Relaxed structures: Fm-3m PbSe(110) on F-43m InAs(110)

1 cell of PbSe(110) on 1 of InAs(110), with [1-10] along [1-10]; the film is strained by −0.9% and −0.9% in the plane and +1.0% along its normal. The learned potential PET-MAD placed the film on the substrate, for up to three pairs of terminations. DFT then relaxed up to 6 Å on each side of the interface, with the rest of the substrate held and the rest of the film rigid, and the same atoms of each slab alone.

The strained slab of Fm-3m PbSe(110) alone (11 Pb and 11 Se atoms), relaxed in r2SCAN+rVV10:
22
Lattice="4.3047 0 0 0 6.0877 0 0 0 35.84" pbc="T T F"
Se 4.294 5.367 7.037
Pb 4.295 2.102 7.119
Pb 2.142 5.284 9.009
Se 2.143 2.268 9.054
Pb 4.295 2.217 11.447
Se 4.295 5.347 11.416
Se 2.143 2.269 13.536
Pb 2.143 5.313 13.536
Pb 4.296 2.269 15.729
Se 4.296 5.313 15.729
Se 2.143 2.269 17.923
Pb 2.143 5.313 17.923
Pb 4.296 2.269 20.117
Se 4.296 5.313 20.117
Se 2.143 2.269 22.31
Pb 2.143 5.313 22.31
Pb 4.295 2.293 24.414
Se 4.297 5.298 24.404
Se 2.143 2.26 26.807
Pb 2.141 5.324 26.823
Pb 4.296 2.446 28.755
Se 4.294 5.239 28.781
